Relaxed point defects in InAl6Cu7O14 (R-3)

Each is one defect in a periodic cell, named by the atoms that it adds and removes. Nearby atoms may have rearranged, and its site needn't be the most stable one. Unless it was free, the lattice is the bulk crystal's, which may come from another functional.

One O vacancy (Al24Cu28In4O55, charge +2), loosely relaxed in r2SCAN:
111
Lattice="0 8.8992 5.6654 7.707 -4.4496 5.6654 7.707 4.4496 -5.6654" pbc="T T T"
Cu 8.819 3.171 -2.799
Cu 6.037 4.128 -2.801
Cu 8.258 6.053 -2.799
O 6.456 1.314 -1.057
O 11.048 4.936 -1.057
O 5.616 7.101 -1.057
O 3.878 2.23 -0.945
O 11.543 2.245 -0.946
O 8.731 3.251 -0.901
O 6.155 4.163 -0.901
O 8.233 5.937 -0.9
O 7.698 8.875 -0.944
Al 7.078 2.741 -0.162
Al 9.501 4.762 -0.161
Al 6.539 5.848 -0.161
Al 4.884 0.917 -0.017
Al 12.612 0.967 0.007
Al 2.236 1.942 0.008
Al 9.946 1.954 0.03
Al 4.424 3.759 0.031
Al 12.177 3.773 -0.017
Al 8.748 7.638 0.03
Al 6.057 8.661 -0.017
Al 8.269 10.441 0.008
O 3.288 0.643 0.942
O 5.55 2.517 0.936
O 13.212 2.528 0.942
O 10.459 3.549 0.935
O 7.11 7.284 0.936
O 6.618 10.181 0.942
O 5.865 -0.361 0.998
O 13.575 -0.349 1.016
O 10.977 0.67 0.981
O 0.615 1.766 1.018
O 8.268 1.841 0.987
O 2.796 3.507 0.981
O 5.163 5.269 0.987
O 12.794 5.261 0.997
O 9.686 6.243 0.988
O 4.46 8.451 0.998
O 9.344 9.174 0.982
O 8.928 11.933 1.018
Cu 11.561 -2.213 2.833
Cu 5.992 -0.344 2.845
Cu 3.323 0.569 2.772
Cu 11.013 0.567 2.834
Cu 8.261 1.775 2.845
Cu 5.677 2.59 2.794
Cu 13.261 2.594 2.772
Cu 2.689 3.528 2.834
Cu 10.332 3.621 2.795
Cu 0.007 4.445 2.833
Cu 5.107 5.312 2.845
Cu 12.713 5.364 2.845
Cu 9.748 6.27 2.845
Cu 7.111 7.135 2.794
Cu 4.411 8.329 2.846
Cu 9.418 9.255 2.834
Cu 6.536 10.191 2.772
Cu 11.55 11.121 2.833
Cu 8.882 -1.351 2.867
Cu 7.71 4.452 2.858
Cu 2.094 6.331 2.867
Cu 12.14 8.369 2.867
O 6.48 -3.033 4.67
O 8.814 -1.282 4.716
O 6.084 -0.29 4.694
O 10.998 0.464 4.688
O 8.297 1.591 4.696
O 5.704 2.59 4.651
O 2.608 3.592 4.688
O 10.319 3.646 4.652
O 4.933 5.368 4.697
O 12.622 5.416 4.694
O 2.188 6.357 4.716
O 9.887 6.392 4.696
O 7.096 7.114 4.651
O 14.799 7.13 4.67
O 4.412 8.224 4.695
O 12.116 8.275 4.716
O 1.839 9.252 4.67
O 9.512 9.295 4.687
O 7.706 4.45 4.78
Al 7.157 -1.544 5.661
Al 9.337 0.277 5.667
Al 6.674 1.267 5.657
In 3.889 2.246 5.701
In 11.523 2.247 5.702
Al 8.753 3.192 5.693
Al 6.093 4.173 5.692
Al 3.276 5.124 5.667
Al 10.978 5.148 5.657
Al 8.273 5.986 5.693
Al 5.465 6.935 5.657
Al 13.172 6.971 5.66
Al 2.789 7.923 5.661
Al 10.504 7.95 5.668
In 7.706 8.858 5.701
O 7.717 0 6.614
O 7.127 2.858 6.641
O 9.374 4.746 6.642
O 6.616 5.747 6.642
O 3.845 6.665 6.615
O 11.554 6.686 6.614
O 9.716 1.86 6.682
O 4.457 4.004 6.683
O 8.943 7.487 6.683
Cu 7.121 2.787 8.491
Cu 9.442 4.773 8.491
Cu 6.559 5.788 8.491
In 7.707 4.45 11.327

One O vacancy (Al24Cu28In4O55, charge +1, atomic moments summing to 0.6 μB), loosely relaxed in r2SCAN:
111
Lattice="0 8.8992 5.6654 7.707 -4.4496 5.6654 7.707 4.4496 -5.6654" pbc="T T T"
Cu 8.826 3.162 -2.793
Cu 6.03 4.125 -2.793
Cu 8.262 6.063 -2.793
O 6.468 1.358 -1.028
O 11.003 4.924 -1.028
O 5.648 7.068 -1.028
O 3.866 2.228 -0.947
O 11.551 2.235 -0.947
O 8.744 3.231 -0.9
O 6.131 4.161 -0.9
O 8.243 5.958 -0.9
O 7.702 8.887 -0.946
Al 7.099 2.797 -0.075
Al 9.442 4.752 -0.075
Al 6.577 5.802 -0.075
Al 4.89 0.933 -0.007
Al 12.614 0.963 0.008
Al 2.232 1.944 0.008
Al 9.946 1.947 0.023
Al 4.418 3.762 0.024
Al 12.16 3.77 -0.008
Al 8.754 7.641 0.024
Al 6.068 8.648 -0.008
Al 8.272 10.444 0.008
O 5.52 2.512 0.947
O 10.478 3.527 0.947
O 7.12 7.312 0.947
O 5.866 -0.361 0.999
O 13.578 -0.352 1.018
O 3.282 0.645 0.953
O 10.984 0.657 0.973
O 0.611 1.766 1.018
O 8.292 1.795 0.992
O 13.214 2.522 0.953
O 2.782 3.508 0.973
O 5.113 5.27 0.993
O 12.793 5.262 0.999
O 9.712 6.285 0.993
O 4.459 8.45 0.999
O 9.351 9.186 0.973
O 6.622 10.184 0.953
O 8.929 11.937 1.018
Cu 7.706 4.45 2.713
Cu 11.558 -2.217 2.833
Cu 5.987 -0.342 2.848
Cu 3.294 0.566 2.795
Cu 11 0.563 2.826
Cu 8.265 1.738 2.845
Cu 5.647 2.584 2.802
Cu 13.276 2.571 2.795
Cu 2.693 3.542 2.826
Cu 10.354 3.6 2.802
Cu 0.006 4.449 2.833
Cu 5.074 5.326 2.846
Cu 12.715 5.357 2.847
Cu 9.775 6.29 2.846
Cu 7.118 7.166 2.802
Cu 4.417 8.334 2.848
Cu 9.427 9.247 2.826
Cu 6.549 10.214 2.795
Cu 11.556 11.119 2.833
Cu 8.871 -1.354 2.859
Cu 2.097 6.342 2.858
Cu 12.149 8.362 2.859
O 6.48 -3.037 4.666
O 8.801 -1.285 4.712
O 6.071 -0.293 4.699
O 10.979 0.458 4.677
O 8.287 1.583 4.696
O 5.698 2.585 4.655
O 2.613 3.612 4.676
O 10.326 3.645 4.655
O 7.706 4.451 4.713
O 4.931 5.381 4.697
O 12.632 5.406 4.699
O 2.192 6.369 4.712
O 9.899 6.387 4.696
O 7.094 7.122 4.655
O 14.803 7.132 4.666
O 4.416 8.238 4.7
O 12.125 8.266 4.712
O 1.836 9.255 4.666
O 9.527 9.28 4.676
Al 7.148 -1.545 5.663
Al 9.332 0.279 5.663
Al 6.667 1.268 5.658
In 3.879 2.243 5.684
In 11.531 2.241 5.684
Al 8.749 3.195 5.662
Al 6.097 4.175 5.663
Al 3.281 5.128 5.663
Al 10.982 5.142 5.658
Al 8.272 5.982 5.663
Al 5.469 6.941 5.658
Al 13.177 6.965 5.663
Al 2.793 7.931 5.663
Al 10.505 7.944 5.663
In 7.708 8.867 5.685
O 7.713 -0.001 6.613
O 7.132 2.87 6.627
O 9.361 4.745 6.627
O 6.624 5.737 6.628
O 3.847 6.67 6.614
O 11.558 6.682 6.613
O 9.715 1.867 6.673
O 4.463 4.002 6.674
O 8.939 7.483 6.674
Cu 7.128 2.793 8.481
Cu 9.43 4.778 8.481
Cu 6.561 5.779 8.481
In 7.707 4.45 11.329

One Al vacancy (Al23Cu28In4O56, charge -3), loosely relaxed in r2SCAN:
111
Lattice="0 8.8992 5.6654 7.707 -4.4496 5.6654 7.707 4.4496 -5.6654" pbc="T T T"
Cu 3.86 2.22 -2.82
Cu 8.84 3.153 -2.833
Cu 5.971 4.125 -2.814
Cu 8.385 6.081 -2.762
O 6.501 1.4 -1
O 11.485 2.219 -0.975
O 8.761 3.17 -0.969
O 6.075 4.162 -0.956
O 10.898 4.912 -1.004
O 5.72 7.049 -1.001
O 3.924 2.214 -0.94
O 8.275 6.048 -0.922
O 7.715 8.923 -0.938
In 7.712 -0.011 0.024
Al 4.929 0.95 0.001
Al 12.579 0.969 0.001
Al 2.256 1.963 0.009
Al 9.928 1.954 0.001
Al 7.144 2.909 -0.007
Al 12.213 3.716 -0.004
Al 4.439 3.774 0.004
Al 9.334 4.734 0.003
Al 6.667 5.729 0
Al 8.771 7.658 0.013
Al 6.098 8.639 -0.001
Al 8.266 10.511 -0.006
O 3.366 0.619 0.946
O 10.913 0.601 0.948
O 5.888 -0.382 0.984
O 13.549 -0.372 1.015
O 8.306 1.77 0.999
O 12.947 2.421 1.033
O 5.542 2.523 0.966
O 2.855 3.53 0.985
O 10.428 3.521 0.951
O 7.71 4.458 0.953
O 5.113 5.283 0.999
O 12.776 5.259 1.034
O 9.738 6.344 1.01
O 7.146 7.344 0.969
O 4.473 8.436 0.989
O 9.353 9.226 0.958
O 6.624 10.192 0.961
O 8.91 11.981 0.979
O 0.887 1.63 1.137
Cu 5.936 -0.314 2.84
Cu 10.978 0.545 2.806
Cu 3.277 0.554 2.807
Cu 13.254 2.535 2.806
Cu 5.607 2.552 2.825
Cu 2.726 3.56 2.825
Cu 10.407 3.557 2.799
Cu 7.72 4.435 2.833
Cu 0.031 4.485 2.84
Cu 5.002 5.343 2.845
Cu 2.138 6.359 2.836
Cu 7.139 7.253 2.815
Cu 4.431 8.321 2.837
Cu 9.422 9.242 2.809
Cu 6.564 10.241 2.814
Cu 11.531 11.125 2.821
Cu 8.906 -1.366 2.863
Cu 8.289 1.652 2.851
Cu 12.719 5.345 2.865
Cu 9.856 6.349 2.853
Cu 12.121 8.312 2.856
O 6.264 -3.263 4.535
O 5.882 -0.127 4.625
O 10.34 3.65 4.649
O 1.863 9.248 4.649
O 9.027 -1.297 4.657
O 11.011 0.468 4.658
O 8.295 1.575 4.694
O 5.702 2.618 4.671
O 2.631 3.638 4.676
O 7.718 4.444 4.71
O 4.93 5.391 4.699
O 12.649 5.399 4.716
O 2.207 6.383 4.698
O 9.896 6.363 4.708
O 7.104 7.125 4.653
O 14.812 7.18 4.678
O 4.442 8.236 4.685
O 12.057 8.191 4.712
O 9.506 9.242 4.654
In 3.882 2.192 5.636
In 11.568 2.22 5.623
Al 5.471 6.947 5.646
In 7.657 -4.229 5.658
Al 9.285 0.196 5.668
Al 6.676 1.142 5.669
Al 8.757 3.153 5.675
Al 6.089 4.153 5.673
Al 3.28 5.131 5.66
Al 10.994 5.125 5.664
Al 8.273 5.972 5.665
Al 13.191 6.986 5.658
Al 10.488 7.918 5.669
Al 2.782 7.96 5.66
O 7.14 2.897 6.626
O 9.362 4.736 6.621
O 6.62 5.73 6.592
O 3.847 6.674 6.599
O 11.55 6.652 6.627
O 7.793 0.161 6.697
O 9.779 1.901 6.651
O 4.449 3.989 6.663
O 8.914 7.456 6.665
Cu 6.476 5.714 8.435
Cu 7.136 2.815 8.486
Cu 9.445 4.772 8.477

One Al vacancy (Al23Cu28In4O56, charge -2, atomic moments summing to 1.1 μB), loosely relaxed in r2SCAN:
111
Lattice="0 8.8992 5.6654 7.707 -4.4496 5.6654 7.707 4.4496 -5.6654" pbc="T T T"
Cu 3.871 2.217 -2.821
Cu 8.837 3.147 -2.833
Cu 5.977 4.119 -2.815
Cu 8.405 6.08 -2.763
O 6.501 1.4 -1.003
O 11.487 2.218 -0.974
O 8.761 3.168 -0.97
O 6.075 4.164 -0.961
O 10.896 4.911 -1.009
O 5.718 7.049 -1.009
O 3.922 2.215 -0.942
O 8.276 6.048 -0.926
O 7.714 8.923 -0.945
In 7.711 -0.012 0.017
Al 4.931 0.95 -0.001
Al 12.578 0.966 0.002
Al 2.257 1.963 0.009
Al 9.925 1.953 0
Al 7.143 2.909 -0.007
Al 12.209 3.715 -0.002
Al 4.442 3.776 0.005
Al 9.333 4.733 0.005
Al 6.667 5.73 0.001
Al 8.771 7.658 0.016
Al 6.098 8.637 0
Al 8.268 10.509 -0.004
O 3.366 0.621 0.947
O 5.887 -0.383 0.99
O 13.553 -0.371 1.013
O 10.914 0.599 0.951
O 8.305 1.767 1.003
O 12.953 2.418 1.033
O 5.54 2.522 0.965
O 2.852 3.533 0.982
O 10.431 3.519 0.953
O 7.71 4.458 0.954
O 5.112 5.284 1
O 12.778 5.255 1.036
O 9.74 6.342 1.01
O 7.145 7.345 0.967
O 4.473 8.437 0.99
O 9.354 9.224 0.959
O 6.626 10.193 0.958
O 8.909 11.983 0.98
O 0.887 1.633 1.14
Cu 5.917 -0.314 2.845
Cu 10.978 0.539 2.805
Cu 3.273 0.551 2.805
Cu 13.254 2.532 2.803
Cu 5.606 2.558 2.823
Cu 2.729 3.567 2.823
Cu 10.397 3.561 2.799
Cu 7.714 4.439 2.834
Cu 0.033 4.491 2.835
Cu 5.005 5.346 2.847
Cu 2.136 6.359 2.837
Cu 7.137 7.253 2.815
Cu 4.439 8.322 2.838
Cu 9.418 9.239 2.81
Cu 6.568 10.237 2.812
Cu 11.526 11.123 2.824
Cu 8.927 -1.364 2.863
Cu 8.284 1.655 2.853
Cu 12.72 5.341 2.863
Cu 9.849 6.349 2.852
Cu 12.121 8.31 2.856
O 6.269 -3.255 4.537
O 5.878 -0.128 4.626
O 10.339 3.649 4.648
O 1.862 9.251 4.646
O 9.024 -1.294 4.655
O 11.01 0.47 4.653
O 8.293 1.574 4.694
O 5.701 2.616 4.67
O 2.629 3.639 4.674
O 7.717 4.445 4.712
O 4.927 5.39 4.7
O 12.651 5.398 4.709
O 2.204 6.385 4.696
O 9.897 6.363 4.706
O 7.103 7.124 4.655
O 14.811 7.183 4.675
O 4.44 8.237 4.685
O 12.063 8.192 4.71
O 9.509 9.241 4.653
In 3.881 2.191 5.633
In 11.569 2.223 5.634
Al 5.47 6.947 5.644
In 7.667 -4.226 5.665
Al 9.285 0.199 5.669
Al 6.673 1.147 5.665
Al 8.755 3.155 5.674
Al 6.087 4.153 5.669
Al 3.279 5.132 5.661
Al 10.995 5.125 5.663
Al 8.272 5.974 5.664
Al 13.191 6.983 5.66
Al 10.488 7.917 5.665
Al 2.782 7.96 5.66
O 7.138 2.897 6.633
O 9.362 4.736 6.624
O 6.619 5.73 6.6
O 3.847 6.675 6.604
O 11.551 6.652 6.628
O 7.787 0.156 6.697
O 9.773 1.9 6.655
O 4.451 3.988 6.667
O 8.916 7.457 6.671
Cu 6.462 5.709 8.438
Cu 7.135 2.815 8.488
Cu 9.461 4.773 8.476

One In vacancy (Al24Cu28In3O56, charge -3), loosely relaxed in r2SCAN:
111
Lattice="0 8.8992 5.6654 7.707 -4.4496 5.6654 7.707 4.4496 -5.6654" pbc="T T T"
Cu 8.832 3.142 -2.833
Cu 6.014 4.128 -2.833
Cu 8.278 6.075 -2.833
O 6.48 1.408 -0.998
O 8.786 3.168 -0.96
O 6.06 4.155 -0.96
O 10.954 4.905 -0.998
O 8.277 6.022 -0.96
O 5.689 7.032 -0.999
O 3.855 2.224 -0.947
O 11.561 2.223 -0.947
O 7.707 8.897 -0.948
In 7.706 0.001 -0.002
Al 4.874 0.947 -0.004
Al 12.763 0.912 -0.005
Al 2.118 1.84 -0.004
Al 9.968 1.936 -0.005
Al 7.135 2.903 -0.012
Al 4.401 3.748 -0.005
Al 12.157 3.744 -0.004
Al 9.332 4.725 -0.012
Al 6.656 5.717 -0.012
In 3.856 6.674 -0.004
Al 8.753 7.662 -0.006
Al 6.093 8.654 -0.004
Al 8.244 10.593 -0.003
O 7.708 4.449 0.947
O 5.877 -0.355 1.007
O 13.541 -0.361 1.038
O 3.289 0.646 0.967
O 10.981 0.65 0.951
O 0.626 1.802 1.038
O 8.318 1.77 0.996
O 5.509 2.518 0.96
O 13.211 2.523 0.967
O 2.781 3.513 0.952
O 10.479 3.51 0.961
O 5.083 5.26 0.997
O 12.783 5.266 1.007
O 9.722 6.317 0.996
O 7.134 7.319 0.961
O 4.462 8.435 1.007
O 9.359 9.184 0.951
O 6.623 10.177 0.967
O 8.957 11.906 1.037
Cu 8.855 -1.351 2.844
Cu 3.259 0.554 2.814
Cu 10.995 0.552 2.8
Cu 8.289 1.652 2.846
Cu 5.576 2.549 2.815
Cu 13.304 2.545 2.813
Cu 2.69 3.549 2.8
Cu 10.42 3.551 2.815
Cu 0.001 4.449 2.83
Cu 7.708 4.448 2.829
Cu 4.994 5.345 2.846
Cu 9.84 6.35 2.847
Cu 2.113 6.353 2.844
Cu 7.127 7.245 2.815
Cu 12.156 8.341 2.844
Cu 9.437 9.246 2.8
Cu 6.559 10.246 2.814
Cu 3.854 11.122 2.831
Cu 5.98 -0.347 2.862
Cu 12.724 5.35 2.862
Cu 4.419 8.341 2.862
O 6.46 -3.008 4.625
O 14.79 7.094 4.626
O 1.875 9.259 4.625
O 8.792 -1.28 4.69
O 6.055 -0.287 4.711
O 10.953 0.462 4.655
O 8.282 1.579 4.701
O 5.693 2.581 4.666
O 2.632 3.632 4.656
O 10.333 3.638 4.666
O 7.707 4.448 4.711
O 4.936 5.387 4.701
O 12.635 5.386 4.711
O 2.205 6.374 4.69
O 9.906 6.38 4.702
O 7.098 7.126 4.666
O 4.432 8.247 4.71
O 12.128 8.252 4.69
O 9.538 9.252 4.655
Al 7.176 -1.696 5.666
Al 9.322 0.241 5.664
Al 6.661 1.235 5.666
In 3.853 2.222 5.662
Al 8.757 3.182 5.674
Al 6.085 4.173 5.674
Al 11.014 5.15 5.667
Al 3.257 5.155 5.665
Al 8.28 5.99 5.674
Al 5.447 6.962 5.667
Al 13.296 7.059 5.665
Al 2.653 7.983 5.665
Al 10.545 7.95 5.665
O 7.707 0.001 6.609
O 7.137 2.874 6.623
O 9.356 4.742 6.622
O 6.629 5.729 6.623
O 3.856 6.673 6.611
O 11.56 6.673 6.61
O 9.726 1.865 6.655
O 4.46 3.992 6.656
O 8.935 7.488 6.655
Cu 7.138 2.82 8.496
Cu 9.402 4.77 8.496
Cu 6.585 5.756 8.496
Cu 3.855 6.672 8.497

One In vacancy (Al24Cu28In3O56, charge -2, atomic moments summing to 1.1 μB), relaxed in r2SCAN:
111
Lattice="0 8.8992 5.6654 7.707 -4.4496 5.6654 7.707 4.4496 -5.6654" pbc="T T T"
Cu 8.837 3.139 -2.835
Cu 6.009 4.124 -2.835
Cu 8.28 6.082 -2.835
O 6.479 1.41 -1.002
O 3.853 2.225 -0.955
O 11.562 2.221 -0.951
O 8.787 3.167 -0.965
O 6.058 4.155 -0.967
O 10.954 4.904 -1
O 8.277 6.023 -0.967
O 5.69 7.032 -1.003
O 7.707 8.899 -0.955
Al 4.873 0.948 -0.003
Al 12.76 0.913 -0.004
Al 2.119 1.841 -0.003
Al 9.968 1.935 -0.004
Al 7.136 2.905 -0.01
Al 4.402 3.748 -0.004
Al 12.157 3.743 -0.005
Al 9.331 4.725 -0.011
Al 6.658 5.716 -0.011
Al 8.755 7.663 -0.004
Al 6.094 8.654 -0.003
Al 8.243 10.592 -0.002
O 7.708 4.449 0.948
O 5.877 -0.354 1.006
O 13.544 -0.364 1.039
O 3.285 0.648 0.968
O 10.984 0.647 0.954
O 0.622 1.798 1.039
O 8.319 1.77 0.996
O 5.508 2.517 0.958
O 13.214 2.52 0.97
O 2.778 3.511 0.952
O 10.482 3.51 0.96
O 5.082 5.259 0.995
O 12.784 5.266 1.009
O 9.722 6.318 0.995
O 7.133 7.319 0.957
O 4.463 8.435 1.008
O 9.359 9.186 0.951
O 6.626 10.179 0.969
O 8.956 11.908 1.038
Cu 8.85 -1.349 2.849
Cu 3.263 0.555 2.813
Cu 10.988 0.556 2.8
Cu 8.286 1.654 2.847
Cu 13.304 2.549 2.812
Cu 5.581 2.55 2.814
Cu 2.693 3.551 2.799
Cu 10.415 3.554 2.814
Cu 0.001 4.449 2.83
Cu 7.708 4.448 2.831
Cu 5 5.343 2.846
Cu 9.836 6.348 2.847
Cu 2.112 6.35 2.85
Cu 7.13 7.243 2.813
Cu 12.153 8.34 2.849
Cu 9.438 9.241 2.8
Cu 6.564 10.243 2.813
Cu 3.854 11.122 2.83
Cu 5.979 -0.342 2.861
Cu 12.722 5.347 2.862
Cu 4.426 8.338 2.86
O 6.459 -3.011 4.623
O 14.794 7.1 4.622
O 1.87 9.261 4.621
O 8.789 -1.282 4.694
O 6.056 -0.288 4.71
O 10.953 0.461 4.653
O 8.281 1.578 4.703
O 5.694 2.58 4.665
O 2.63 3.632 4.651
O 10.334 3.638 4.665
O 7.708 4.448 4.716
O 4.934 5.388 4.7
O 12.637 5.387 4.709
O 2.201 6.378 4.692
O 9.908 6.38 4.702
O 7.096 7.127 4.664
O 4.431 8.249 4.707
O 12.131 8.249 4.694
O 9.538 9.252 4.654
Al 7.171 -1.695 5.663
Al 9.322 0.245 5.664
Al 6.661 1.235 5.664
In 3.854 2.226 5.663
In 11.559 2.224 5.663
Al 8.76 3.18 5.672
Al 6.082 4.173 5.672
Al 11.013 5.149 5.665
Al 3.259 5.153 5.666
Al 8.28 5.994 5.672
Al 5.448 6.962 5.666
Al 13.297 7.055 5.664
Al 10.541 7.949 5.664
Al 2.655 7.985 5.666
In 7.709 8.897 5.663
O 7.708 -0.002 6.615
O 7.139 2.875 6.628
O 9.356 4.742 6.628
O 6.629 5.729 6.626
O 3.853 6.675 6.611
O 11.562 6.672 6.615
O 9.726 1.864 6.666
O 4.461 3.993 6.663
O 8.936 7.487 6.664
Cu 7.135 2.815 8.496
Cu 9.407 4.773 8.496
Cu 6.579 5.759 8.496
Cu 3.855 6.673 8.496

One interstitial O atom (Al24Cu28In4O57, charge -2), loosely relaxed in r2SCAN:
113
Lattice="0 8.8992 5.6654 7.707 -4.4496 5.6654 7.707 4.4496 -5.6654" pbc="T T T"
Cu 5.993 4.104 -2.856
Cu 11.547 2.239 -2.835
Cu 8.847 3.138 -2.818
Cu 8.281 6.138 -2.832
O 6.49 1.41 -1.013
O 3.846 2.249 -0.956
O 8.806 3.166 -0.97
O 6.087 4.127 -1.027
O 10.937 4.906 -1.001
O 8.267 6.039 -0.98
O 5.608 7.027 -0.956
O 7.687 8.905 -0.956
O 11.552 2.235 -0.946
Al 4.903 0.97 0.005
Al 12.603 0.976 0.009
Al 2.232 1.971 -0.002
Al 9.936 1.955 0.009
Al 7.136 2.907 -0.029
Al 4.428 3.788 -0.038
Al 12.118 3.775 0.009
Al 9.322 4.731 -0.005
Al 6.636 5.708 -0.045
Al 8.734 7.646 -0.002
Al 6.063 8.639 -0.039
Al 8.264 10.462 0.005
In 3.847 6.682 0.441
O 5.513 2.499 0.93
O 2.758 3.525 0.942
O 7.73 4.44 0.912
O 7.125 7.326 0.941
O 6.636 10.224 0.931
O 5.888 -0.359 1.009
O 13.576 -0.334 0.974
O 3.267 0.674 0.967
O 10.983 0.667 0.975
O 0.596 1.784 0.983
O 8.313 1.767 0.973
O 13.195 2.527 0.977
O 10.479 3.512 0.976
O 5.202 5.124 0.961
O 12.765 5.274 0.974
O 9.712 6.322 0.984
O 4.517 8.639 0.959
O 9.338 9.192 0.965
O 8.923 11.978 1.009
O 3.844 6.681 2.54
Cu 8.858 -1.327 2.835
Cu 5.982 -0.326 2.847
Cu 3.263 0.583 2.815
Cu 8.237 1.665 2.809
Cu 5.572 2.629 2.791
Cu 2.685 3.597 2.798
Cu 7.637 4.46 2.81
Cu 12.716 5.388 2.81
Cu 9.804 6.348 2.834
Cu 7.098 7.227 2.797
Cu 12.123 8.341 2.848
Cu 9.42 9.23 2.814
Cu 6.497 10.211 2.792
Cu 3.879 11.083 2.812
Cu 10.999 0.648 2.854
Cu 13.203 2.544 2.855
Cu 10.462 3.505 2.854
Cu 5.106 5.218 2.858
Cu 1.94 6.334 2.853
Cu 4.477 8.508 2.855
O 8.214 1.572 4.637
O 12.646 5.456 4.638
O 14.796 7.164 4.65
O 6.466 -3.016 4.664
O 8.781 -1.272 4.686
O 6.024 -0.3 4.695
O 10.966 0.538 4.709
O 5.66 2.582 4.652
O 10.375 3.59 4.709
O 2.602 3.652 4.657
O 7.709 4.455 4.709
O 2.145 6.388 4.749
O 9.899 6.387 4.685
O 7.092 7.126 4.656
O 12.119 8.29 4.695
O 1.838 9.279 4.655
O 9.547 9.266 4.663
O 4.953 5.365 4.753
O 4.433 8.306 4.751
Al 9.31 0.306 5.619
Al 6.634 1.274 5.636
In 3.833 2.242 5.639
Al 8.749 3.18 5.624
Al 3.268 5.149 5.644
Al 11.002 5.142 5.619
Al 5.464 6.957 5.645
Al 13.178 6.975 5.637
Al 2.799 7.953 5.645
In 7.698 8.897 5.638
Al 7.121 -1.529 5.661
Al 6.072 4.176 5.67
Al 8.274 5.991 5.663
Al 10.506 7.955 5.66
O 7.665 -0.005 6.579
O 9.521 1.843 6.622
O 7.09 2.884 6.594
O 9.358 4.757 6.604
O 6.634 5.741 6.632
O 3.844 6.686 6.613
O 11.555 6.723 6.579
O 8.931 7.5 6.649
O 4.428 3.989 6.674
Cu 7.724 0.063 8.477
Cu 7.167 2.77 8.454
Cu 9.453 4.786 8.461
Cu 6.56 5.792 8.48
In 7.708 4.465 11.302

One interstitial O atom (Al24Cu28In4O57, charge -1, atomic moments summing to 1 μB), loosely relaxed in r2SCAN:
113
Lattice="0 8.8992 5.6654 7.707 -4.4496 5.6654 7.707 4.4496 -5.6654" pbc="T T T"
Cu 5.99 4.112 -2.852
Cu 11.544 2.244 -2.836
Cu 8.849 3.136 -2.818
Cu 8.281 6.118 -2.829
O 6.486 1.412 -1.019
O 3.849 2.245 -0.963
O 8.803 3.168 -0.97
O 6.081 4.133 -1.019
O 10.94 4.908 -1.004
O 8.27 6.039 -0.979
O 5.615 7.028 -0.962
O 7.694 8.91 -0.969
O 11.553 2.235 -0.948
Al 4.907 0.972 0.007
Al 12.602 0.975 0.007
Al 2.232 1.969 -0.004
Al 9.937 1.955 0.008
Al 7.138 2.91 -0.031
Al 4.428 3.79 -0.038
Al 12.117 3.775 0.009
Al 9.324 4.732 -0.004
Al 6.641 5.714 -0.046
Al 8.741 7.645 -0.006
Al 6.068 8.636 -0.042
Al 8.265 10.46 0.012
In 3.836 6.683 0.393
O 5.511 2.51 0.934
O 2.762 3.524 0.944
O 7.724 4.446 0.918
O 7.13 7.333 0.944
O 6.634 10.218 0.929
O 5.885 -0.354 1.011
O 13.576 -0.341 0.975
O 3.271 0.672 0.963
O 10.984 0.663 0.975
O 0.6 1.784 0.988
O 8.311 1.772 0.976
O 13.197 2.526 0.976
O 10.478 3.513 0.976
O 5.189 5.153 0.967
O 12.77 5.276 0.979
O 9.713 6.326 0.987
O 4.519 8.61 0.966
O 9.342 9.195 0.96
O 8.926 11.97 1.006
O 3.759 6.67 2.563
Cu 8.851 -1.321 2.837
Cu 3.266 0.58 2.813
Cu 8.242 1.665 2.812
Cu 5.587 2.601 2.791
Cu 2.682 3.552 2.795
Cu 7.662 4.456 2.813
Cu 12.702 5.378 2.815
Cu 1.926 6.33 2.846
Cu 9.814 6.356 2.836
Cu 7.137 7.245 2.799
Cu 12.115 8.349 2.848
Cu 9.42 9.23 2.811
Cu 6.519 10.226 2.789
Cu 3.874 11.106 2.811
Cu 5.984 -0.327 2.85
Cu 10.996 0.644 2.85
Cu 13.206 2.536 2.851
Cu 10.458 3.507 2.851
Cu 5.103 5.252 2.86
Cu 4.495 8.48 2.856
O 8.219 1.574 4.646
O 5.666 2.591 4.647
O 2.607 3.653 4.648
O 12.647 5.448 4.646
O 14.805 7.157 4.64
O 1.84 9.277 4.649
O 6.466 -3.019 4.662
O 8.779 -1.273 4.689
O 6.029 -0.298 4.699
O 10.963 0.533 4.706
O 10.37 3.592 4.707
O 7.704 4.457 4.707
O 4.954 5.376 4.746
O 2.146 6.387 4.733
O 9.902 6.386 4.688
O 7.095 7.129 4.653
O 4.438 8.301 4.744
O 12.121 8.284 4.696
O 9.547 9.265 4.66
In 7.709 -4.432 5.643
Al 9.31 0.298 5.616
Al 6.633 1.273 5.637
In 3.836 2.241 5.643
Al 8.747 3.185 5.621
Al 3.272 5.147 5.646
Al 11 5.137 5.622
Al 13.178 6.973 5.636
Al 2.8 7.956 5.647
In 7.701 8.9 5.643
Al 7.12 -1.534 5.662
Al 6.072 4.181 5.673
Al 8.276 5.994 5.664
Al 5.469 6.961 5.654
Al 10.505 7.954 5.662
O 7.671 -0.003 6.59
O 9.527 1.843 6.631
O 7.096 2.884 6.602
O 9.356 4.753 6.611
O 6.633 5.743 6.632
O 3.841 6.688 6.608
O 11.556 6.71 6.586
O 4.433 3.994 6.674
O 8.933 7.498 6.654
Cu 7.696 0.026 8.476
Cu 7.125 2.786 8.455
Cu 9.438 4.813 8.462
Cu 6.555 5.806 8.48
